Relaxed structures from a DFT study of these cases:
- an O vacancy near the interface of monoclinic HfO2(001) on amorphous SiO2
- an O vacancy with added 2 H near the interface of monoclinic HfO2(001) on amorphous SiO2

They can include metastable forms and reference structures, such as a clean host or a free molecule. Learned potentials proposed many of the starting structures, and made any amorphous part.

A periodic cell (H2Hf50O177Si39, charge +3, net moment 1 μB), relaxed in r2SCAN:
268
Lattice="11.4649 0 0 0.1224 11.5557 0 0 0 26.6217" pbc="T T T"
O 3.354 11.309 0.026
O 10.537 1.775 0.075
H 2.424 2.146 0.087
O 0.57 4.045 0.059
O 2.844 8.651 0.094
O 7.92 8.825 0.108
O 1.145 6.731 0.193
O 6.312 4.174 0.277
O 9.704 5.324 0.527
O 0.562 9.341 0.512
O 7.363 0.315 0.607
O 5.434 7.012 0.783
Hf 5.603 11.406 0.756
Hf 3.528 6.785 0.963
Hf 9.973 9.023 0.97
Hf 0.662 2.245 1.295
Hf 7.895 4.513 1.262
Hf 9.067 0.767 1.375
Hf 4.952 3.311 1.466
Hf 0.142 5.604 1.596
Hf 2.392 10.1 1.56
O 3.644 4.864 1.697
Hf 6.827 7.972 1.681
O 1.241 0.388 1.758
O 8.372 2.687 1.815
O 5.895 9.73 1.904
O 10.646 7.373 2
O 5.546 1.493 2.411
O 10.145 10.7 2.369
O 7.774 6.181 2.471
O 0.891 3.792 2.56
O 3.295 8.391 2.565
O 10.786 1.759 2.739
O 8.623 8.678 2.719
O 3.924 11.014 2.678
O 6.373 4.031 2.836
O 1.744 6.272 2.795
O 3.466 2.799 3.083
O 10.317 5.128 3.226
O 8.15 0.545 3.27
O 1.261 9.762 3.277
O 5.898 7.587 3.51
Hf 0.212 0.01 3.669
Hf 7.182 2.273 3.725
Hf 2.636 4.596 3.686
Hf 9.508 6.992 3.722
Hf 4.857 9.361 3.745
Hf 3.986 1.072 4.011
Hf 1.796 7.935 4.148
Hf 8.678 10.295 4.107
Hf 10.862 3.383 4.192
Hf 6.344 5.709 4.2
O 1.953 0.769 4.4
O 8.879 3.035 4.531
O 4.343 5.348 4.456
O 6.668 10.035 4.462
O 11.254 7.563 4.563
O 5.877 1.316 5.047
O 10.566 10.561 5.042
O 1.328 3.646 5.096
O 8.242 5.942 5.128
O 3.671 8.25 5.158
O 11.172 1.478 5.329
O 4.372 10.733 5.326
O 6.622 3.784 5.393
O 2.082 6.084 5.406
O 8.968 8.399 5.371
O 3.606 2.093 5.852
O 1.388 8.966 5.945
O 8.292 11.31 5.924
O 10.512 4.402 5.972
O 5.968 6.588 6.059
Hf 1.612 1.736 6.282
Hf 6.291 10.964 6.301
Hf 8.486 4.065 6.373
Hf 3.941 6.354 6.377
Hf 10.867 8.62 6.354
Hf 9.916 0.428 6.718
Hf 5.336 2.75 6.718
Hf 0.792 5.069 6.798
Hf 7.718 7.355 6.803
Hf 3.133 9.657 6.757
O 2.156 11.444 7.043
O 8.992 2.25 7.142
O 4.379 4.533 7.141
O 6.716 9.12 7.096
O 11.338 6.862 7.244
O 10.902 10.279 7.65
O 6.224 1.047 7.661
O 1.667 3.351 7.705
O 8.584 5.656 7.784
O 4.011 7.942 7.769
O 0.113 1.296 7.944
O 4.791 10.518 7.931
O 7.022 3.628 8.002
O 2.456 5.911 8.044
O 9.364 8.199 8.02
O 8.848 0.094 8.516
O 4.281 2.419 8.528
O 11.178 4.712 8.643
O 2.053 9.306 8.584
O 6.676 7.039 8.697
Hf 7.925 1.879 8.916
Hf 5.677 8.806 8.948
Hf 1.094 11.123 8.882
Hf 3.338 4.188 8.967
Hf 10.241 6.52 9.08
Hf 4.716 0.595 9.292
Hf 0.166 2.885 9.374
Hf 2.491 7.51 9.443
Hf 9.391 9.838 9.352
Hf 7.109 5.207 9.45
O 2.718 0.257 9.658
O 7.401 9.569 9.701
O 9.649 2.441 9.884
O 5.087 4.893 9.87
O 0.522 7.122 9.941
O 11.286 10.108 10.227
O 6.601 0.851 10.258
O 2.051 3.137 10.295
O 8.979 5.388 10.413
O 4.408 7.737 10.419
O 0.473 0.982 10.536
O 7.342 3.302 10.542
O 5.159 10.229 10.52
O 2.802 5.587 10.649
O 9.649 7.953 10.704
O 4.329 1.598 11.091
O 8.984 10.98 11.119
O 2.104 8.77 11.202
O 11.289 3.811 11.302
Hf 2.327 1.173 11.532
O 6.711 6.099 11.525
Hf 9.231 3.64 11.611
Hf 4.714 5.91 11.649
Hf 7.087 10.494 11.59
Hf 11.483 8.354 11.704
Hf 10.624 0.045 11.849
Hf 6.142 2.212 11.804
Hf 1.617 4.505 11.996
Hf 3.971 9.45 11.958
O 7.483 8.765 12.342
O 3.005 11.063 12.298
Hf 8.381 7.046 12.381
O 4.981 3.848 12.513
O 1.54 7.215 12.599
O 10.95 9.906 12.744
O 9.649 1.682 12.819
O 7.222 0.693 12.881
O 2.542 2.854 12.871
O 0.728 0.672 13.143
O 7.621 3.101 13.055
O 9.428 4.955 13.091
O 4.117 7.706 13.071
O 5.47 10.511 13.098
O 3.232 5.444 13.237
O 10.457 7.162 13.154
O 4.778 1.568 13.637
Si 4.003 3.057 13.578
O 0.598 5.096 13.567
Si 8.254 1.732 13.668
Si 2.782 6.949 13.653
Si 10.614 5.687 13.928
Si 5.054 0.029 14.285
O 8.061 6.924 14.346
O 1.604 9.85 14.288
Si 0.852 11.322 14.484
O 3.874 3.541 15.064
O 2.334 7.434 15.124
O 3.951 10.997 15.114
O 10.811 11.07 15.077
O 8.212 1.7 15.286
O 6.178 0.229 15.404
O 10.471 5.415 15.517
O 8.947 9.134 15.475
Si 1.595 8.824 15.56
O 1.567 0.464 15.708
Si 8.22 7.688 15.748
O 11.501 8.643 15.921
Si 10.332 9.787 15.965
Si 6.905 1.393 16.25
Si 2.911 11.14 16.334
O 5.991 2.734 16.418
O 6.77 7.874 16.412
Si 4.614 3.602 16.494
O 2.397 9.637 16.728
O 4.801 5.176 16.777
O 9.056 6.931 16.941
Si 10.271 5.878 17.063
O 3.546 2.997 17.535
O 10.175 10.305 17.472
O 3.438 0.343 17.594
O 0.171 6.583 17.575
O 7.22 0.792 17.714
O 4.574 7.715 17.672
Si 6.09 8.315 17.795
Si 4.212 6.15 17.939
O 6.314 9.906 17.889
O 2.632 5.963 18.122
O 9.997 4.721 18.214
Si 3.098 1.721 18.389
O 1.519 1.722 18.716
Si 7.039 11.088 18.716
Si 1.215 6.333 18.772
Si 10.043 10.573 19.037
O 6.67 7.68 19.19
O 4.975 5.661 19.278
O 10.761 0.343 19.41
O 8.465 10.689 19.392
O 3.975 1.759 19.736
Si 10.676 4.39 19.684
O 0.639 5.16 19.723
O 1.36 7.678 19.654
Si 0.351 1.481 19.807
O 10.739 9.356 19.87
O 5.964 11.418 19.877
O 10.969 2.826 19.96
Si 6.149 6.427 20.071
O 7.372 5.43 20.365
Si 0.703 8.887 20.44
O 1.804 10.099 20.428
Si 4.859 0.821 20.695
O 9.778 4.843 20.961
O 1.145 0.983 21.193
Si 2.233 11.273 21.423
O 5.48 6.816 21.512
O 3.814 11.533 21.541
O 5.834 1.693 21.615
Si 8.314 5.004 21.605
O 5.176 4.168 22.016
O 0.507 8.505 22.023
O 7.719 3.603 22.243
Si 6.217 3.006 22.459
Si 5.024 5.686 22.576
O 8.283 6.189 22.746
O 1.84 10.527 23.002
O 3.533 5.857 23.114
Si 0.626 9.242 23.419
H 2.603 10.553 23.602
O 5.982 5.757 23.887
O 10.75 9.921 23.906
O 5.97 2.504 24.003
Si 7.348 6.577 24.034
O 9.918 0.75 24.318
O 1.644 4.787 24.342
O 6.989 8.128 24.303
O 11.322 2.92 24.419
O 3.473 1.373 24.521
O 8.19 10.349 24.466
Si 3.166 5.227 24.563
O 1.306 8.422 24.601
O 10.653 5.427 24.752
Si 9.684 10.789 24.779
Si 4.679 2.446 24.949
O 3.973 3.879 25.003
Si 11.044 1.529 25.135
Si 0.322 4.33 25.066
O 1.007 0.705 25.335
Si 7.188 9.385 25.317
O 8.129 6.054 25.369
O 3.434 6.272 25.71
Si 2.562 0.93 25.788
Si 9.691 6.228 25.76
O 5.88 10.201 25.777
O 10.171 7.739 25.965
Si 1.341 8.222 26.218
O 9.894 10.761 26.39
O 4.949 1.909 26.486

A periodic cell (H2Hf50O177Si39, charge +4), relaxed in r2SCAN:
268
Lattice="11.4649 0 0 0.1224 11.5557 0 0 0 26.6217" pbc="T T T"
O 10.314 1.939 0.053
O 2.982 8.677 0.075
O 7.704 8.898 0.058
O 1.312 6.748 0.273
O 6.84 0.19 0.373
O 2.928 2.402 0.534
O 9.582 5.162 0.536
O 0.585 9.314 0.468
O 4.453 11.236 0.521
O 5.63 6.506 0.771
Hf 3.647 6.715 0.826
Hf 0.825 2.102 0.98
Hf 7.601 4.466 1.015
Hf 10.045 8.968 0.982
Hf 9.171 0.824 1.355
Hf 4.459 3.231 1.64
Hf 0.145 5.482 1.566
Hf 6.87 7.784 1.605
Hf 2.675 10.133 1.579
O 1.391 0.277 1.718
O 8.177 2.702 1.67
O 3.518 4.963 1.843
O 5.608 9.257 1.828
O 10.627 7.288 1.947
Hf 6.041 11.204 2.106
O 7.806 5.987 2.376
O 10.061 10.678 2.41
O 5.35 1.539 2.541
O 0.89 3.637 2.471
O 10.745 1.59 2.567
O 3.294 8.238 2.59
O 8.587 8.589 2.621
O 6.203 4.028 2.654
O 7.796 0.422 2.927
O 1.522 6.202 2.914
O 4.044 10.873 2.966
O 10.36 5.058 3.226
O 1.35 9.726 3.193
O 3.418 2.834 3.335
O 6.035 7.477 3.543
Hf 0.351 11.485 3.611
Hf 7.086 2.357 3.684
Hf 9.477 6.869 3.671
Hf 2.485 4.641 3.813
Hf 4.794 9.046 3.872
Hf 10.858 3.266 4.104
Hf 1.696 7.892 4.136
O 6.552 10.188 4.086
Hf 8.693 10.181 4.083
Hf 3.875 1.037 4.232
Hf 6.277 5.598 4.223
O 1.902 0.694 4.445
O 8.843 2.912 4.405
O 4.274 5.327 4.486
O 11.161 7.561 4.525
O 10.553 10.505 4.985
O 5.849 1.302 5.06
O 1.259 3.561 5.112
O 8.21 5.883 5.088
O 3.578 8.121 5.208
O 11.112 1.412 5.262
O 6.596 3.727 5.306
O 8.877 8.398 5.283
O 2.011 6.016 5.445
O 4.389 10.599 5.418
O 8.237 11.272 5.768
O 10.466 4.3 5.903
O 1.321 8.936 5.901
O 3.545 1.967 6.007
O 5.92 6.499 6.063
Hf 6.24 10.958 6.319
Hf 1.496 1.685 6.354
Hf 8.48 4.014 6.352
Hf 3.875 6.285 6.445
Hf 10.813 8.579 6.352
Hf 9.856 0.372 6.703
Hf 5.312 2.716 6.795
Hf 0.713 5.005 6.837
Hf 7.664 7.302 6.793
Hf 3.063 9.598 6.81
O 6.657 9.087 6.966
O 2.103 11.397 7.05
O 8.927 2.185 7.087
O 4.339 4.467 7.149
O 11.279 6.813 7.211
O 10.841 10.233 7.615
O 6.178 0.972 7.66
O 1.611 3.286 7.731
O 8.545 5.588 7.737
O 3.973 7.897 7.788
O 0.036 1.242 7.92
O 6.982 3.568 7.964
O 9.305 8.153 7.984
O 4.758 10.465 7.966
O 2.413 5.85 8.059
O 8.763 0.027 8.452
O 1.962 9.252 8.524
O 4.292 2.401 8.577
O 11.106 4.666 8.611
O 6.665 7.017 8.653
Hf 7.894 1.832 8.928
Hf 1.058 11.079 8.908
Hf 3.306 4.17 9.035
Hf 5.635 8.772 8.974
Hf 10.199 6.492 9.093
Hf 4.668 0.548 9.339
Hf 0.132 2.86 9.416
Hf 9.351 9.784 9.375
Hf 7.073 5.18 9.465
Hf 2.476 7.511 9.514
O 2.671 0.228 9.673
O 7.356 9.528 9.687
O 9.607 2.401 9.853
O 5.071 4.874 9.864
O 0.504 7.048 9.933
O 11.239 10.101 10.2
O 6.575 0.825 10.26
O 2.008 3.153 10.324
O 8.954 5.349 10.375
O 4.434 7.717 10.396
O 0.431 0.969 10.541
O 7.31 3.276 10.528
O 5.12 10.211 10.54
O 2.821 5.589 10.67
O 9.663 7.916 10.688
O 4.294 1.589 11.094
O 2.108 8.801 11.124
O 8.954 10.94 11.109
O 11.232 3.84 11.257
O 6.706 6.082 11.503
Hf 2.284 1.196 11.571
Hf 9.193 3.609 11.611
Hf 7.039 10.464 11.619
Hf 4.695 5.892 11.682
Hf 0.096 8.224 11.731
Hf 6.108 2.182 11.823
Hf 3.855 9.448 11.948
Hf 10.736 11.513 11.856
Hf 1.538 4.572 12.085
O 7.486 8.747 12.343
Hf 8.37 7.021 12.426
O 3.016 11.122 12.351
O 4.989 3.849 12.509
O 1.444 6.868 12.625
O 10.992 9.809 12.717
O 9.633 1.65 12.776
O 7.214 0.656 12.884
O 2.533 2.876 12.878
O 7.599 3.058 13.044
O 4.018 7.658 12.998
O 0.708 0.668 13.133
O 9.312 4.935 13.097
O 10.445 7.058 13.147
O 5.454 10.514 13.117
O 3.257 5.367 13.315
O 4.782 1.597 13.627
Si 3.987 3.098 13.593
Si 2.712 6.875 13.634
Si 8.255 1.697 13.656
O 0.423 4.749 13.661
Si 10.553 5.583 13.947
Si 5.059 0.055 14.291
O 1.644 9.875 14.28
O 8.026 6.956 14.383
Si 0.885 11.344 14.49
O 3.882 3.514 15.107
O 2.346 7.454 15.099
O 10.837 11.08 15.058
O 3.969 11.039 15.151
O 8.25 1.694 15.272
O 6.176 0.295 15.419
O 8.998 9.16 15.443
O 10.401 5.454 15.545
Si 1.636 8.848 15.555
O 1.582 0.493 15.717
Si 8.23 7.75 15.768
O 11.542 8.661 15.908
Si 10.375 9.801 15.959
Si 6.933 1.453 16.246
O 6.068 2.829 16.394
O 6.805 8.06 16.433
Si 2.928 11.184 16.364
Si 4.671 3.66 16.503
O 4.82 5.249 16.749
O 2.415 9.67 16.734
O 9.039 6.99 16.98
Si 10.26 5.937 17.079
O 10.222 10.292 17.478
O 3.441 0.392 17.634
O 3.674 3.052 17.613
O 0.163 6.648 17.593
O 4.602 7.823 17.636
O 7.238 0.895 17.733
Si 6.088 8.479 17.8
Si 4.256 6.255 17.898
O 6.255 10.073 17.952
O 2.673 6.106 18.088
O 10.031 4.745 18.198
Si 3.167 1.781 18.439
O 1.585 1.836 18.746
Si 1.247 6.391 18.754
Si 7.07 11.212 18.762
Si 10.091 10.621 19.031
O 5.037 5.787 19.241
O 6.666 7.868 19.204
O 10.845 0.382 19.356
O 8.513 10.773 19.378
Si 10.767 4.42 19.632
O 0.758 5.127 19.636
O 1.325 7.684 19.73
Si 0.4 1.536 19.799
O 4.019 1.793 19.812
O 10.77 9.436 19.933
O 5.969 0.027 20.005
O 10.982 2.857 19.974
Si 6.191 6.578 20.041
O 7.479 5.657 20.297
Si 0.712 8.92 20.51
O 1.862 10.087 20.552
Si 4.883 0.882 20.813
O 9.91 4.995 20.889
O 1.181 1.027 21.192
Si 8.412 5.021 21.437
O 5.506 6.92 21.5
Si 2.248 11.318 21.486
O 3.705 0.016 21.621
O 7.869 3.514 21.779
O 5.733 1.733 21.896
O 5.376 4.289 21.899
O 0.51 8.572 22.11
Si 6.406 3.121 22.345
Si 5.038 5.749 22.501
O 8.309 5.966 22.786
O 3.522 5.764 23.02
O 1.715 10.699 23.105
Si 0.704 9.27 23.511
H 1.758 11.362 23.825
O 5.891 5.86 23.895
O 6.581 3.087 23.983
Si 7.37 6.441 24.003
O 7.251 8.03 24.199
O 10.882 9.881 24.204
O 9.996 0.758 24.312
O 1.656 4.616 24.259
O 10.937 3.151 24.35
Si 3.199 5.013 24.421
O 8.318 10.342 24.427
O 4.051 3.622 24.648
O 1.415 8.364 24.624
O 10.742 5.654 24.819
Si 9.763 10.841 24.848
Si 0.276 4.396 25.001
Si 10.944 1.759 25.136
Si 5.436 2.922 25.093
Si 7.276 9.329 25.139
O 5.877 10.175 25.144
O 5.121 1.327 25.257
O 8.024 5.823 25.41
O 0.963 1.329 25.607
O 3.516 5.949 25.681
Si 9.594 6.137 25.827
Si 5.606 11.509 26.024
O 9.882 7.69 26.066
Si 1.455 8.225 26.244
H 3.028 2.05 26.257
O 9.774 10.862 26.497
O 5.903 3.512 26.593
O 0.553 4.091 26.6

A periodic cell (H2Hf50O177Si39, charge +2), relaxed in r2SCAN:
268
Lattice="11.4649 0 0 0.1224 11.5557 0 0 0 26.6217" pbc="T T T"
O 0.507 4.09 0.021
O 10.297 1.866 0.112
O 7.773 8.895 0.079
O 3.92 11.088 0.127
O 1.238 6.717 0.201
O 9.594 5.184 0.531
O 0.613 9.28 0.482
O 7.341 0.256 0.624
O 2.929 2.438 0.612
O 5.523 6.817 0.656
Hf 3.568 6.751 0.82
Hf 0.785 2.115 1.045
Hf 7.666 4.435 1.039
Hf 10.007 8.993 0.991
Hf 5.674 11.399 1.24
Hf 9.088 0.749 1.369
Hf 2.454 10.058 1.498
Hf 0.145 5.508 1.575
Hf 6.86 7.843 1.635
O 1.297 0.267 1.734
O 8.243 2.742 1.748
Hf 4.492 3.293 1.66
O 3.598 5.023 1.906
O 5.887 9.575 1.917
O 10.634 7.306 1.961
O 7.768 6.037 2.332
O 5.417 1.495 2.396
O 10.094 10.664 2.389
O 0.941 3.71 2.503
O 3.303 8.324 2.49
O 6.229 4.051 2.647
O 10.813 1.673 2.667
O 8.601 8.603 2.679
O 3.981 10.948 2.758
O 1.583 6.256 2.874
O 8.051 0.54 3.244
O 10.36 5.082 3.227
O 1.29 9.722 3.211
O 3.499 2.857 3.347
O 5.891 7.492 3.436
Hf 0.335 11.536 3.625
Hf 7.15 2.321 3.682
Hf 9.516 6.918 3.691
Hf 2.509 4.667 3.806
Hf 4.838 9.249 3.781
Hf 10.877 3.293 4.106
Hf 1.742 7.93 4.118
Hf 8.656 10.263 4.098
Hf 3.93 1.002 4.154
Hf 6.286 5.644 4.185
O 1.929 0.726 4.425
O 6.633 9.987 4.439
O 8.858 3.007 4.45
O 4.299 5.33 4.514
O 11.209 7.561 4.542
O 5.862 1.308 5.022
O 10.546 10.535 5.007
O 1.284 3.597 5.12
O 8.204 5.907 5.059
O 3.631 8.205 5.137
O 11.141 1.441 5.305
O 6.595 3.755 5.31
O 8.937 8.375 5.346
O 4.361 10.691 5.345
O 2.04 6.055 5.433
O 10.487 4.346 5.927
O 1.349 8.956 5.898
O 8.27 11.266 5.895
O 3.576 1.985 5.962
O 5.944 6.577 6.025
Hf 1.548 1.707 6.331
Hf 8.489 4.037 6.332
Hf 6.272 10.933 6.315
Hf 3.913 6.322 6.41
Hf 10.832 8.603 6.351
Hf 9.888 0.395 6.709
Hf 5.321 2.732 6.745
Hf 0.734 5.034 6.824
Hf 7.692 7.33 6.785
Hf 3.083 9.624 6.768
O 2.121 11.416 7.045
O 8.949 2.213 7.098
O 6.705 9.105 7.089
O 4.372 4.51 7.151
O 11.302 6.84 7.224
O 6.201 1.018 7.648
O 10.869 10.256 7.628
O 1.637 3.319 7.723
O 8.565 5.63 7.727
O 3.992 7.933 7.76
O 0.078 1.266 7.94
O 4.768 10.495 7.933
O 7.001 3.605 7.962
O 9.333 8.177 8.022
O 2.437 5.884 8.051
O 8.809 0.062 8.503
O 1.986 9.272 8.506
O 4.29 2.42 8.553
O 11.133 4.688 8.617
O 6.659 7.017 8.663
Hf 7.901 1.855 8.909
Hf 1.074 11.092 8.898
Hf 3.318 4.191 9.01
Hf 5.656 8.79 8.961
Hf 10.211 6.506 9.087
Hf 4.686 0.577 9.306
Hf 0.149 2.876 9.398
Hf 7.084 5.191 9.439
Hf 9.364 9.812 9.375
Hf 2.482 7.532 9.485
O 2.689 0.245 9.667
O 7.375 9.526 9.727
O 9.622 2.425 9.852
O 5.083 4.88 9.87
O 0.515 7.072 9.929
O 11.248 10.113 10.204
O 6.582 0.833 10.252
O 2.018 3.166 10.317
O 8.957 5.349 10.359
O 4.429 7.723 10.389
O 0.445 0.98 10.549
O 7.317 3.282 10.523
O 5.124 10.226 10.522
O 2.825 5.596 10.66
O 9.672 7.908 10.723
O 4.305 1.606 11.08
O 2.106 8.819 11.113
O 8.963 10.944 11.138
O 11.242 3.853 11.259
O 6.712 6.104 11.514
Hf 2.299 1.208 11.554
Hf 9.2 3.617 11.591
Hf 7.045 10.468 11.619
Hf 4.703 5.908 11.663
Hf 0.098 8.232 11.728
Hf 6.115 2.193 11.808
Hf 3.851 9.459 11.92
Hf 10.748 11.524 11.856
Hf 1.544 4.584 12.066
O 3.011 11.132 12.345
Hf 8.376 7.034 12.428
O 7.496 8.764 12.379
O 4.998 3.86 12.507
O 1.448 6.874 12.605
O 11.009 9.819 12.717
O 9.635 1.655 12.784
O 7.208 0.668 12.881
O 2.538 2.888 12.868
O 7.605 3.07 13.042
O 4.009 7.689 13
O 0.708 0.677 13.148
O 9.321 4.954 13.069
O 5.442 10.519 13.107
O 10.453 7.076 13.187
O 3.267 5.385 13.307
O 4.784 1.608 13.621
Si 3.991 3.11 13.581
Si 2.709 6.888 13.621
Si 8.252 1.705 13.652
O 0.438 4.769 13.661
Si 10.554 5.581 13.942
Si 5.042 0.061 14.274
O 1.624 9.872 14.288
O 8.008 6.941 14.39
Si 0.861 11.339 14.493
O 10.803 11.073 15.04
O 3.873 3.518 15.098
O 2.316 7.449 15.088
O 3.935 11.083 15.132
O 8.225 1.687 15.272
O 6.166 0.262 15.403
O 10.349 5.382 15.531
O 8.984 9.133 15.454
Si 1.625 8.847 15.561
O 1.537 0.468 15.747
Si 8.219 7.721 15.778
O 11.536 8.691 15.959
Si 10.346 9.81 15.968
Si 6.911 1.417 16.242
O 6.032 2.783 16.401
Si 2.913 11.18 16.366
Si 4.642 3.624 16.508
O 6.8 8.008 16.472
O 2.443 9.651 16.723
O 4.826 5.205 16.777
O 9.038 6.955 16.979
Si 10.239 5.878 17.064
O 0.164 6.567 17.525
O 10.147 10.354 17.458
O 3.428 0.378 17.637
O 3.619 3.023 17.595
O 4.578 7.769 17.643
O 7.205 0.849 17.726
Si 6.061 8.427 17.828
Si 4.225 6.204 17.912
O 6.228 10.021 17.963
O 2.644 6.029 18.067
O 10 4.711 18.206
Si 3.123 1.759 18.45
O 1.542 1.8 18.747
Si 1.219 6.366 18.723
Si 7.026 11.178 18.769
Si 10.049 10.617 19.032
O 6.603 7.818 19.25
O 4.97 5.745 19.277
O 10.778 0.385 19.378
O 8.466 10.747 19.393
O 1.316 7.702 19.613
Si 10.731 4.4 19.651
O 0.703 5.146 19.652
Si 0.378 1.5 19.837
O 3.998 1.802 19.806
O 10.726 9.392 19.857
O 10.976 2.846 19.991
O 6.026 11.554 19.989
Si 6.123 6.525 20.086
O 7.405 5.591 20.323
Si 0.689 8.91 20.45
O 1.788 10.116 20.432
Si 4.802 0.835 20.81
O 9.847 4.963 20.895
O 1.145 1.001 21.205
Si 8.36 5 21.474
O 5.439 6.852 21.548
Si 2.143 11.226 21.562
O 3.756 11.525 21.581
O 5.688 1.67 21.893
O 7.833 3.492 21.853
O 5.348 4.225 21.974
O 0.472 8.478 22.011
Si 6.371 3.041 22.387
Si 5.011 5.685 22.578
O 8.257 6.004 22.78
O 1.667 10.58 23.003
O 3.502 5.655 23.108
Si 0.69 9.309 23.373
O 5.893 5.838 23.944
O 6.54 2.915 24.019
Si 7.351 6.486 24.029
O 10.744 9.782 23.992
H 3.786 11.124 24.082
O 7.185 8.077 24.238
O 10.06 0.703 24.328
O 1.632 4.455 24.291
O 10.843 3.116 24.426
Si 3.167 4.863 24.487
O 1.289 8.35 24.548
O 8.248 10.415 24.474
O 4.038 3.466 24.694
O 10.744 5.627 24.799
Si 9.783 10.773 24.799
Si 0.233 4.341 25.035
Si 10.947 1.712 25.198
Si 5.436 2.802 25.17
Si 7.271 9.37 25.208
Si 4.619 11.252 25.26
O 8.046 5.87 25.404
O 5.832 10.155 25.389
O 5.144 1.209 25.519
O 0.989 1.436 25.7
O 3.476 5.758 25.766
Si 9.623 6.158 25.816
O 9.945 7.697 26.055
Si 1.381 8.184 26.141
H 2.916 2.238 26.284
O 9.902 10.743 26.434
O 5.946 3.49 26.604
O 2.921 8.598 26.58
